Relaxed structures: F-43m AlP(100) on Pnnm CaCl2(110)

10 cells of AlP(100) on 4 of CaCl2(110), with [02-1] along [1-12]; the film is strained by +3.8% and −4.1% in the plane and +0.4% along its normal. The learned potential PET-MAD placed the film on the substrate, for up to three pairs of terminations. DFT then relaxed up to 6 Å on each side of the interface, with the rest of the substrate held and the rest of the film rigid, and the same atoms of each slab alone.

The interface (70 Al, 40 Ca, 80 Cl and 70 P atoms), relaxed in r2SCAN+rVV10:
260
Lattice="8.2848 8.9644 0 -8.2848 8.9644 0 0 0 53.76" pbc="T T F"
Cl -0.002 4.214 7.13
Cl -4.144 13.178 7.13
Cl -0.002 13.178 7.13
Cl 4.141 13.178 7.13
Cl -6.215 9.954 8.268
Cl -2.072 9.954 8.268
Cl 2.07 9.955 8.268
Cl 6.213 9.954 8.268
Ca -2.073 3.805 8.746
Ca 2.069 3.805 8.746
Ca -2.073 12.769 8.746
Ca 2.069 12.769 8.746
Ca -4.144 8.3 8.929
Ca -0.002 8.3 8.929
Ca 4.14 8.3 8.929
Ca -0.002 17.264 8.929
Cl -2.071 6.577 9.222
Cl 2.072 6.577 9.222
Cl -2.071 15.541 9.222
Cl 2.072 15.541 9.222
Cl -0.001 3.454 10.599
Cl -4.144 12.418 10.599
Cl -0.001 12.418 10.599
Cl 4.141 12.418 10.599
Cl -4.143 8.745 11.552
Cl 0 8.745 11.552
Cl 4.142 8.745 11.552
Cl 0 17.71 11.552
Cl -2.071 5.679 13.023
Cl 2.071 5.679 13.023
Cl -2.071 14.644 13.023
Cl 2.071 14.644 13.023
Ca 0 3.914 13.302
Ca -6.214 8.396 13.302
Ca -2.071 8.396 13.302
Ca 2.071 8.396 13.302
Ca 6.214 8.396 13.302
Ca -4.142 12.879 13.302
Ca 0 12.879 13.302
Ca 4.142 12.879 13.302
Cl -6.214 11.114 13.582
Cl -2.071 11.114 13.582
Cl 2.071 11.114 13.582
Cl 6.214 11.114 13.582
Cl -4.142 8.192 15.077
Cl 0 8.192 15.077
Cl 4.142 8.192 15.077
Cl 0 17.156 15.077
Cl 0 4.308 16.006
Cl -4.142 13.273 16.006
Cl 0 13.273 16.006
Cl 4.142 13.273 16.006
Cl -6.214 10.351 17.501
Cl -2.071 10.351 17.501
Cl 2.071 10.351 17.501
Cl 6.214 10.351 17.501
Ca -2.071 4.104 17.78
Ca 2.071 4.104 17.78
Ca -4.142 8.586 17.78
Ca 0 8.586 17.78
Ca 4.142 8.586 17.78
Ca -2.071 13.068 17.78
Ca 2.071 13.068 17.78
Ca 0 17.55 17.78
Cl -6.214 6.821 18.06
Cl -2.071 6.821 18.06
Cl 2.071 6.821 18.06
Cl 6.214 6.821 18.06
Cl 0 3.899 19.556
Cl -4.142 12.863 19.556
Cl 0 12.863 19.556
Cl 4.142 12.863 19.556
Cl 0 0.015 20.484
Cl -4.142 8.98 20.484
Cl 0 8.98 20.484
Cl 4.142 8.98 20.484
Cl -2.071 6.058 21.979
Cl 2.071 6.058 21.979
Cl -2.071 15.022 21.979
Cl 2.071 15.022 21.979
Ca 0 4.293 22.259
Ca -6.214 8.775 22.259
Ca -2.071 8.775 22.259
Ca 2.071 8.775 22.259
Ca 6.214 8.775 22.259
Ca -4.142 13.257 22.259
Ca 0 13.257 22.259
Ca 4.142 13.257 22.259
Cl -2.071 2.528 22.538
Cl 2.071 2.528 22.538
Cl -2.071 11.492 22.538
Cl 2.071 11.492 22.538
Cl 0.015 17.439 24.049
Cl 0.019 8.45 24.069
Cl -4.149 8.746 24.116
Cl 4.115 8.753 24.053
Cl 0.163 4.68 24.845
Cl 3.767 4.515 24.853
Cl -4.241 4.729 24.917
Cl 0.329 13.742 24.85
Ca -2.034 3.753 25.949
Ca -2.094 13.263 25.91
Cl -1.818 10.599 26.194
Cl 5.913 6.923 26.54
Cl 6.444 10.143 26.501
Cl 1.902 10.662 26.526
Cl -6.667 10.517 26.7
Cl 2.179 6.958 26.888
Ca 0.089 8.739 26.914
Ca 4.022 8.885 26.858
Ca 1.869 4.233 26.989
Ca -4.216 9.41 27.047
Ca 2.198 13.394 27.041
Ca 0.028 17.18 26.993
Cl -5.816 7.118 27.051
Cl -2.289 7.418 27.143
Cl -3.89 12.489 27.876
Cl -0.628 4.847 27.971
Cl 4.519 12.248 27.959
Cl -0.384 13.729 27.954
Al -1.512 6.599 29.21
Al 5.235 10.786 29.597
Al 3.873 4.849 29.681
Al 0.081 12.342 29.675
P 0.298 7.808 29.924
P 3.51 9.393 29.943
P 1.815 4.093 30.057
P -4.474 9.548 30.076
P 2.119 13.138 30.094
P 0.091 16.669 30.06
P -1.042 2.453 30.22
P -3.322 5.787 30.225
P 5.611 6.071 30.207
P -1.688 11.142 30.177
Al -6.333 8.618 30.921
Al 1.09 5.992 31.348
Al 4.45 7.723 31.447
Al -0.573 9.466 31.429
Al -5.407 11.347 31.389
Al 2.77 11.255 31.412
Al 1.025 14.858 31.383
Al -2.173 4.159 31.512
Al -3.683 7.717 31.466
Al 7.587 9.485 31.487
Al -2.187 13.087 31.555
P 1.164 1.373 32.792
P 2.743 6.838 32.822
P -5.551 6.893 32.788
P 1.122 10.367 32.834
P -0.487 5.052 32.872
P -3.873 12.209 32.938
P 4.417 12.176 32.867
P -0.504 13.977 32.931
P -2.145 8.603 32.96
P 6.026 8.613 32.959
Al 0.299 3.244 34.191
Al 3.577 5.069 34.203
Al -1.342 6.794 34.233
Al -6.336 8.612 34.242
Al 1.95 8.605 34.199
Al -3.018 10.4 34.225
Al 5.239 10.428 34.238
Al 0.316 12.154 34.208
Al 3.599 13.981 34.187
Al -1.371 15.78 34.224
P -1.366 2.335 35.625
P 1.948 4.128 35.625
P -3.023 5.921 35.625
P 5.262 5.921 35.625
P 0.291 7.714 35.625
P -4.68 9.507 35.625
P 3.605 9.507 35.625
P -1.366 11.3 35.625
P 1.948 13.092 35.625
P 0.291 16.678 35.625
Al -2.194 4.128 36.962
Al 1.12 5.921 36.962
Al -3.851 7.714 36.962
Al 4.434 7.714 36.962
Al -0.537 9.507 36.962
Al 7.748 9.507 36.962
Al -5.508 11.3 36.962
Al 2.777 11.3 36.962
Al -2.194 13.093 36.962
Al 1.12 14.886 36.962
P 1.12 1.439 38.369
P -0.537 5.024 38.369
P -5.508 6.817 38.369
P 2.777 6.817 38.369
P -2.194 8.61 38.369
P 6.091 8.61 38.369
P 1.12 10.403 38.369
P -3.851 12.196 38.369
P 4.434 12.196 38.369
P -0.537 13.989 38.369
Al 0.292 3.232 39.706
Al 3.606 5.025 39.706
Al -1.365 6.818 39.706
Al -6.336 8.611 39.706
Al 1.949 8.611 39.706
Al -3.022 10.403 39.706
Al 5.263 10.403 39.706
Al 0.292 12.196 39.706
Al 3.606 13.989 39.706
Al -1.365 15.782 39.706
P -1.366 2.335 41.112
P 1.948 4.128 41.112
P -3.023 5.921 41.112
P 5.262 5.921 41.112
P 0.291 7.714 41.112
P -4.68 9.507 41.112
P 3.605 9.507 41.112
P -1.366 11.3 41.112
P 1.948 13.092 41.112
P 0.291 16.678 41.112
Al 1.12 5.921 42.432
Al -3.851 7.713 42.432
Al 7.747 9.506 42.432
Al 2.776 11.299 42.432
Al -2.194 13.092 42.432
Al -2.193 4.129 42.456
Al 4.435 7.714 42.456
Al -0.536 9.507 42.456
Al -5.507 11.3 42.456
Al 1.121 14.886 42.456
P 1.102 1.437 43.85
P 2.758 6.815 43.85
P -2.212 8.608 43.85
P 4.415 12.194 43.85
P -0.555 13.987 43.85
P -0.52 5.027 43.852
P -5.491 6.82 43.852
P 6.108 8.613 43.852
P 1.137 10.406 43.852
P -3.834 12.199 43.852
Al 0.292 3.231 45.226
Al 3.604 5.025 45.195
Al -1.367 6.818 45.195
Al -6.338 8.611 45.195
Al 1.949 8.61 45.226
Al -3.022 10.402 45.226
Al 5.261 10.404 45.195
Al 0.29 12.197 45.195
Al 3.606 13.988 45.226
Al -1.365 15.781 45.226
Al 1.113 5.921 46.546
Al -3.858 7.714 46.546
Al 7.741 9.507 46.546
Al 2.77 11.299 46.546
Al -2.201 13.092 46.546
P -1.477 2.523 46.653
P 2.058 3.945 46.653
P -2.913 5.738 46.653
P 5.151 6.109 46.653
P 0.18 7.902 46.653
P 3.714 9.324 46.653
P -4.791 9.694 46.653
P -1.256 11.117 46.653
P 1.837 13.28 46.653
P 0.401 16.496 46.653

The strained slab of F-43m AlP(100) alone (70 Al and 70 P atoms), relaxed in r2SCAN+rVV10:
140
Lattice="8.2848 8.9644 0 -8.2848 8.9644 0 0 0 30.24" pbc="T T F"
Al 3.604 5.024 6.729
Al -1.367 6.817 6.73
Al -6.338 8.61 6.728
Al 5.26 10.403 6.73
Al 0.29 12.197 6.729
P -1.095 2.449 6.844
P 1.673 4.015 6.844
P -3.297 5.808 6.845
P 5.533 6.035 6.844
P 0.563 7.828 6.845
P 3.33 9.394 6.845
P -4.408 9.621 6.844
P -1.64 11.187 6.844
P 2.219 13.207 6.844
P 0.017 16.566 6.844
Al -2.197 4.128 8.223
Al 4.431 7.714 8.223
Al -0.54 9.508 8.222
Al -5.511 11.3 8.223
Al 1.117 14.886 8.223
Al 1.118 5.921 8.258
Al -3.853 7.714 8.257
Al 7.745 9.507 8.257
Al 2.774 11.3 8.257
Al -2.197 13.093 8.257
P 1.13 1.433 9.665
P -0.553 5.031 9.666
P -5.523 6.824 9.665
P 2.787 6.811 9.665
P -2.183 8.605 9.665
P 6.075 8.617 9.665
P 1.105 10.41 9.665
P -3.867 12.203 9.665
P 4.444 12.19 9.665
P -0.527 13.983 9.665
Al 0.29 3.232 10.99
Al 3.603 5.025 11.004
Al -1.368 6.818 11.004
Al -6.338 8.611 11.003
Al 1.946 8.611 10.99
Al -3.024 10.404 10.99
Al 5.26 10.404 11.003
Al 0.289 12.197 11.003
Al 3.603 13.989 10.99
Al -1.368 15.782 10.99
P -1.367 2.335 12.406
P 1.947 4.128 12.406
P -3.024 5.92 12.406
P 5.261 5.92 12.406
P 0.29 7.713 12.406
P -4.681 9.506 12.406
P 3.604 9.506 12.406
P -1.367 11.299 12.406
P 1.947 13.092 12.406
P 0.29 16.678 12.406
Al -2.195 4.128 13.743
Al 1.119 5.921 13.743
Al -3.852 7.714 13.743
Al 4.433 7.714 13.743
Al -0.538 9.507 13.743
Al 7.747 9.507 13.743
Al -5.509 11.299 13.743
Al 2.776 11.299 13.743
Al -2.195 13.092 13.743
Al 1.119 14.885 13.743
P 1.118 1.438 15.15
P -0.539 5.024 15.15
P -5.509 6.817 15.15
P 2.775 6.817 15.15
P -2.196 8.61 15.15
P 6.089 8.61 15.15
P 1.118 10.403 15.15
P -3.853 12.196 15.15
P 4.432 12.196 15.15
P -0.539 13.989 15.15
Al 0.29 3.231 16.487
Al 3.604 5.024 16.487
Al -1.367 6.817 16.487
Al -6.338 8.61 16.487
Al 1.947 8.61 16.487
Al -3.024 10.403 16.487
Al 5.261 10.403 16.487
Al 0.29 12.196 16.487
Al 3.604 13.989 16.487
Al -1.367 15.782 16.487
P -1.367 2.335 17.894
P 1.947 4.128 17.894
P -3.024 5.92 17.894
P 5.261 5.92 17.894
P 0.29 7.713 17.894
P -4.681 9.506 17.894
P 3.604 9.506 17.894
P -1.367 11.299 17.894
P 1.947 13.092 17.894
P 0.29 16.678 17.894
Al -2.194 4.128 19.237
Al 1.118 5.92 19.213
Al -3.853 7.713 19.213
Al 4.434 7.714 19.237
Al -0.537 9.507 19.237
Al 7.746 9.506 19.213
Al -5.508 11.3 19.237
Al 2.775 11.299 19.213
Al -2.196 13.092 19.213
Al 1.12 14.886 19.237
P 1.1 1.436 20.631
P -0.522 5.027 20.634
P -5.492 6.82 20.634
P 2.757 6.815 20.631
P -2.214 8.608 20.631
P 6.106 8.613 20.634
P 1.135 10.406 20.634
P -3.836 12.198 20.634
P 4.414 12.194 20.631
P -0.557 13.986 20.631
Al 0.291 3.231 22.007
Al 3.603 5.025 21.976
Al -1.368 6.818 21.976
Al -6.339 8.611 21.976
Al 1.948 8.609 22.007
Al -3.023 10.402 22.007
Al 5.26 10.404 21.976
Al 0.289 12.197 21.976
Al 3.605 13.988 22.007
Al -1.366 15.781 22.007
Al 1.112 5.92 23.327
Al -3.859 7.713 23.327
Al 7.739 9.506 23.327
Al 2.769 11.299 23.327
Al -2.202 13.092 23.327
P -1.478 2.522 23.434
P 2.056 3.945 23.434
P -2.915 5.738 23.434
P 5.149 6.108 23.434
P 0.179 7.901 23.434
P 3.713 9.324 23.434
P -4.792 9.694 23.434
P -1.258 11.117 23.434
P 1.835 13.28 23.434
P 0.399 16.495 23.434

The interface (70 Al, 40 Ca, 80 Cl and 70 P atoms), relaxed in r2SCAN+rVV10:
260
Lattice="8.2848 8.9644 0 -8.2848 8.9644 0 0 0 56" pbc="T T F"
Cl -0.002 4.214 7.318
Cl -4.144 13.178 7.318
Cl -0.002 13.178 7.318
Cl 4.141 13.178 7.318
Cl -6.215 9.954 8.456
Cl -2.072 9.954 8.456
Cl 2.07 9.955 8.456
Cl 6.213 9.954 8.456
Ca -2.073 3.805 8.933
Ca 2.069 3.805 8.933
Ca -2.073 12.769 8.933
Ca 2.069 12.769 8.933
Ca -4.144 8.3 9.116
Ca -0.002 8.3 9.116
Ca 4.14 8.3 9.116
Ca -0.002 17.264 9.116
Cl -2.071 6.577 9.409
Cl 2.072 6.577 9.409
Cl -2.071 15.541 9.409
Cl 2.072 15.541 9.409
Cl -0.001 3.454 10.786
Cl -4.144 12.418 10.786
Cl -0.001 12.418 10.786
Cl 4.141 12.418 10.786
Cl -4.143 8.745 11.739
Cl 0 8.745 11.739
Cl 4.142 8.745 11.739
Cl 0 17.71 11.739
Cl -2.071 5.679 13.21
Cl 2.071 5.679 13.21
Cl -2.071 14.644 13.21
Cl 2.071 14.644 13.21
Ca 0 3.914 13.489
Ca -6.214 8.396 13.489
Ca -2.071 8.396 13.489
Ca 2.071 8.396 13.489
Ca 6.214 8.396 13.489
Ca -4.142 12.879 13.489
Ca 0 12.879 13.489
Ca 4.142 12.879 13.489
Cl -6.214 11.114 13.769
Cl -2.071 11.114 13.769
Cl 2.071 11.114 13.769
Cl 6.214 11.114 13.769
Cl -4.142 8.192 15.264
Cl 0 8.192 15.264
Cl 4.142 8.192 15.264
Cl 0 17.156 15.264
Cl 0 4.308 16.193
Cl -4.142 13.273 16.193
Cl 0 13.273 16.193
Cl 4.142 13.273 16.193
Cl -6.214 10.351 17.688
Cl -2.071 10.351 17.688
Cl 2.071 10.351 17.688
Cl 6.214 10.351 17.688
Ca -2.071 4.104 17.968
Ca 2.071 4.104 17.968
Ca -4.142 8.586 17.968
Ca 0 8.586 17.968
Ca 4.142 8.586 17.968
Ca -2.071 13.068 17.968
Ca 2.071 13.068 17.968
Ca 0 17.55 17.968
Cl -6.214 6.821 18.247
Cl -2.071 6.821 18.247
Cl 2.071 6.821 18.247
Cl 6.214 6.821 18.247
Cl 0 3.899 19.743
Cl -4.142 12.863 19.743
Cl 0 12.863 19.743
Cl 4.142 12.863 19.743
Cl 0 0.015 20.671
Cl -4.142 8.98 20.671
Cl 0 8.98 20.671
Cl 4.142 8.98 20.671
Cl -2.071 6.058 22.166
Cl 2.071 6.058 22.166
Cl -2.071 15.022 22.166
Cl 2.071 15.022 22.166
Ca 0 4.293 22.446
Ca -6.214 8.775 22.446
Ca -2.071 8.775 22.446
Ca 2.071 8.775 22.446
Ca 6.214 8.775 22.446
Ca -4.142 13.257 22.446
Ca 0 13.257 22.446
Ca 4.142 13.257 22.446
Cl -2.071 2.528 22.725
Cl 2.071 2.528 22.725
Cl -2.071 11.492 22.725
Cl 2.071 11.492 22.725
Cl 4.147 8.557 24.14
Cl -4.157 8.91 24.138
Cl 0.005 17.46 24.147
Cl -0.006 8.655 24.204
Cl 0.032 4.571 25.287
Cl -0.152 13.039 25.298
Cl -3.942 13.109 25.284
Cl 4.105 13.068 25.28
Cl 6.446 10.647 26.141
Cl -2.359 6.953 26.167
Cl 1.964 15.685 26.294
Cl -6.316 10.581 26.442
Cl 2.277 6.932 26.594
Cl 2.023 10.317 26.649
Cl 6.229 6.928 26.654
Ca -4.388 8.65 26.8
Ca 4.321 8.881 26.813
Ca 2.208 4.264 26.876
Ca -2.092 4.374 26.941
Ca -0.055 8.352 26.879
Ca 1.979 13.036 26.936
Ca 0.04 17.644 26.903
Ca -2.027 13.093 27.231
Cl -2.228 10.212 27.476
P 4.001 4.835 29.103
P -0.856 6.283 29.066
Cl -4.445 4.887 29.187
P -6.024 8.413 29.165
P 5.738 9.963 29.183
P 0.387 12.042 29.161
Cl 0.696 2.95 29.469
Cl 2.28 8.413 29.561
Cl -0.956 15.49 29.68
Al -5.286 6.69 30.479
Al 1.299 10.402 30.531
Al -0.154 4.785 30.642
Al 3.209 6.446 30.58
Al -6.717 9.966 30.647
Al -1.578 7.682 30.693
Al 6.404 8.443 30.731
Al 5.002 11.419 30.721
Al -0.115 13.599 30.739
Al -3.731 12.428 30.802
P -3.513 7.348 31.945
P -0.231 9.203 31.91
P -1.828 3.797 31.996
P 1.531 5.622 32.04
P -5.121 11.014 32.025
P 3.076 11.016 31.985
P 1.538 14.611 32.039
P -0.14 0.261 32.092
P 4.772 7.407 32.062
P -1.857 12.829 32.117
Al -2.691 5.582 33.341
Al 0.65 7.433 33.333
Al -4.264 9.184 33.321
Al 3.913 9.215 33.344
Al -1.044 10.963 33.349
Al -1.003 2.036 33.389
Al 2.317 3.832 33.397
Al 2.325 12.81 33.356
Al -2.668 14.625 33.431
Al 0.69 16.381 33.377
P -1.018 6.514 34.739
P 0.643 11.883 34.743
P 0.652 2.935 34.788
P -4.32 4.716 34.788
P 3.965 4.726 34.809
P -5.932 8.323 34.767
P 2.286 8.31 34.774
P -2.667 10.089 34.781
P 5.593 10.099 34.764
P -0.976 15.498 34.792
Al -0.178 4.724 36.109
Al -5.148 6.517 36.109
Al 3.136 6.517 36.109
Al -1.835 8.309 36.109
Al 6.45 8.309 36.109
Al -6.805 10.102 36.109
Al 1.479 10.102 36.109
Al -3.491 11.895 36.109
Al 4.793 11.895 36.109
Al -0.178 13.688 36.109
P -0.178 0.241 37.516
P -1.835 3.827 37.516
P 1.479 5.62 37.516
P -3.492 7.413 37.516
P 4.793 7.413 37.516
P -0.178 9.206 37.516
P -5.149 10.999 37.516
P 3.136 10.999 37.516
P -1.835 12.791 37.516
P 1.479 14.584 37.516
Al -1.006 2.034 38.853
Al 2.308 3.827 38.853
Al -2.663 5.62 38.853
Al 0.651 7.413 38.853
Al -4.32 9.206 38.853
Al 3.965 9.206 38.853
Al -1.006 10.999 38.853
Al 2.308 12.792 38.853
Al -2.663 14.585 38.853
Al 0.651 16.378 38.853
P 0.65 2.931 40.26
P -4.321 4.723 40.26
P 3.964 4.724 40.26
P -1.006 6.516 40.26
P -5.977 8.309 40.26
P 2.307 8.309 40.26
P -2.664 10.102 40.26
P 5.621 10.102 40.26
P 0.65 11.895 40.26
P -1.007 15.481 40.26
Al -0.178 4.724 41.596
Al -5.148 6.517 41.596
Al 3.136 6.517 41.596
Al -1.835 8.309 41.596
Al 6.45 8.309 41.596
Al -6.805 10.102 41.596
Al 1.479 10.102 41.596
Al -3.491 11.895 41.596
Al 4.793 11.895 41.596
Al -0.178 13.688 41.596
P -0.178 0.242 43.011
P -1.837 3.83 42.985
P 1.479 5.62 43.011
P -3.492 7.413 43.011
P 4.791 7.416 42.985
P -0.18 9.209 42.985
P -5.151 11.002 42.985
P 3.136 10.999 43.011
P -1.835 12.792 43.011
P 1.477 14.587 42.985
Al -1.006 2.064 44.325
Al 2.307 3.801 44.329
Al -2.664 5.593 44.329
Al 0.651 7.443 44.325
Al -4.32 9.236 44.325
Al 3.964 9.179 44.329
Al -1.007 10.972 44.329
Al 2.308 12.822 44.325
Al -2.663 14.615 44.325
Al 0.65 16.351 44.329
P 3.965 4.726 45.715
P -1.006 6.519 45.715
P -5.977 8.312 45.715
P 5.622 10.105 45.715
P 0.651 11.898 45.715
P 0.645 2.933 45.776
P -4.326 4.726 45.776
P 2.302 8.312 45.776
P -2.669 10.105 45.776
P -1.012 15.483 45.776
Al 0.225 4.943 46.998
Al 2.723 6.299 46.991
Al -4.746 6.736 46.998
Al -2.248 8.091 46.991
Al 6.853 8.529 46.998
Al -7.218 9.884 46.991
Al 1.882 10.322 46.998
Al 4.38 11.677 46.991
Al -3.089 12.114 46.998
Al -0.59 13.47 46.991
P -0.176 0.238 48.705
P 1.481 5.617 48.705
P -3.49 7.41 48.705
P 3.138 10.996 48.705
P -1.833 12.789 48.705

The strained slab of F-43m AlP(100) alone (70 Al and 70 P atoms), relaxed in r2SCAN+rVV10:
140
Lattice="8.2848 8.9644 0 -8.2848 8.9644 0 0 0 33.6" pbc="T T F"
P 3.938 4.711 6.963
P -1.034 6.504 6.964
P -6.005 8.297 6.963
P 5.594 10.089 6.963
P 0.624 11.883 6.963
Al -0.398 5.195 8.624
Al 3.343 6.036 8.625
Al -5.369 6.989 8.623
Al -1.628 7.829 8.626
Al 6.229 8.781 8.623
Al -6.6 9.623 8.625
Al 1.259 10.575 8.623
Al 4.999 11.414 8.625
Al -3.712 12.367 8.623
Al 0.029 13.208 8.625
P -1.841 3.821 9.899
P 4.788 7.407 9.899
P -0.182 9.201 9.899
P -5.154 10.993 9.899
P 1.474 14.579 9.899
P -0.186 0.239 9.983
P 1.471 5.619 9.984
P -3.5 7.411 9.984
P 3.128 10.997 9.984
P -1.842 12.79 9.983
Al -0.996 2.054 11.296
Al 2.285 3.8 11.292
Al -2.686 5.593 11.292
Al 0.661 7.433 11.296
Al -4.31 9.226 11.296
Al 3.942 9.179 11.292
Al -1.029 10.972 11.292
Al 2.318 12.812 11.296
Al -2.653 14.604 11.296
Al 0.628 16.351 11.292
P 0.646 2.927 12.717
P -4.325 4.72 12.717
P 3.958 4.719 12.688
P -1.012 6.512 12.688
P -5.983 8.305 12.688
P 2.303 8.305 12.717
P -2.668 10.098 12.717
P 5.616 10.098 12.688
P 0.645 11.89 12.688
P -1.011 15.477 12.717
Al -0.181 4.72 14.035
Al -5.152 6.513 14.035
Al 3.133 6.513 14.035
Al -1.838 8.306 14.035
Al 6.447 8.306 14.035
Al -6.809 10.098 14.035
Al 1.476 10.098 14.035
Al -3.495 11.891 14.035
Al 4.79 11.891 14.035
Al -0.181 13.684 14.035
P -0.181 0.237 15.442
P -1.838 3.823 15.442
P 1.476 5.616 15.442
P -3.495 7.409 15.442
P 4.79 7.409 15.442
P -0.181 9.202 15.442
P -5.152 10.995 15.442
P 3.133 10.995 15.442
P -1.838 12.788 15.442
P 1.476 14.581 15.442
Al -1.009 2.03 16.779
Al 2.305 3.823 16.779
Al -2.666 5.616 16.779
Al 0.648 7.409 16.779
Al -4.323 9.202 16.779
Al 3.962 9.202 16.779
Al -1.009 10.995 16.779
Al 2.305 12.788 16.779
Al -2.666 14.581 16.779
Al 0.648 16.374 16.779
P 0.647 2.927 18.185
P -4.324 4.72 18.185
P 3.961 4.72 18.185
P -1.01 6.513 18.185
P -5.981 8.305 18.185
P 2.304 8.305 18.185
P -2.667 10.098 18.185
P 5.618 10.098 18.185
P 0.647 11.891 18.185
P -1.01 15.477 18.185
Al -0.181 4.72 19.522
Al -5.152 6.513 19.522
Al 3.133 6.513 19.522
Al -1.838 8.306 19.522
Al 6.447 8.306 19.522
Al -6.809 10.098 19.522
Al 1.476 10.098 19.522
Al -3.495 11.891 19.522
Al 4.79 11.891 19.522
Al -0.181 13.684 19.522
P -0.182 0.238 20.937
P -1.841 3.826 20.91
P 1.475 5.617 20.937
P -3.496 7.409 20.937
P 4.787 7.412 20.91
P -0.184 9.205 20.91
P -5.154 10.998 20.91
P 3.132 10.995 20.937
P -1.839 12.788 20.937
P 1.473 14.583 20.91
Al -1.01 2.061 22.25
Al 2.303 3.797 22.254
Al -2.667 5.59 22.254
Al 0.647 7.439 22.25
Al -4.324 9.232 22.25
Al 3.96 9.175 22.254
Al -1.011 10.968 22.254
Al 2.304 12.818 22.25
Al -2.667 14.611 22.25
Al 0.646 16.347 22.254
P 3.961 4.722 23.64
P -1.01 6.515 23.64
P -5.981 8.308 23.64
P 5.618 10.101 23.64
P 0.647 11.894 23.64
P 0.642 2.929 23.701
P -4.329 4.722 23.701
P 2.298 8.308 23.701
P -2.672 10.101 23.701
P -1.015 15.479 23.701
Al 0.222 4.939 24.924
Al 2.72 6.295 24.917
Al -4.749 6.732 24.924
Al -2.251 8.088 24.917
Al 6.85 8.525 24.924
Al -7.222 9.88 24.917
Al 1.879 10.318 24.924
Al 4.377 11.673 24.917
Al -3.092 12.111 24.924
Al -0.594 13.466 24.917
P -0.179 0.235 26.631
P 1.478 5.613 26.631
P -3.493 7.406 26.631
P 3.135 10.992 26.631
P -1.836 12.785 26.631
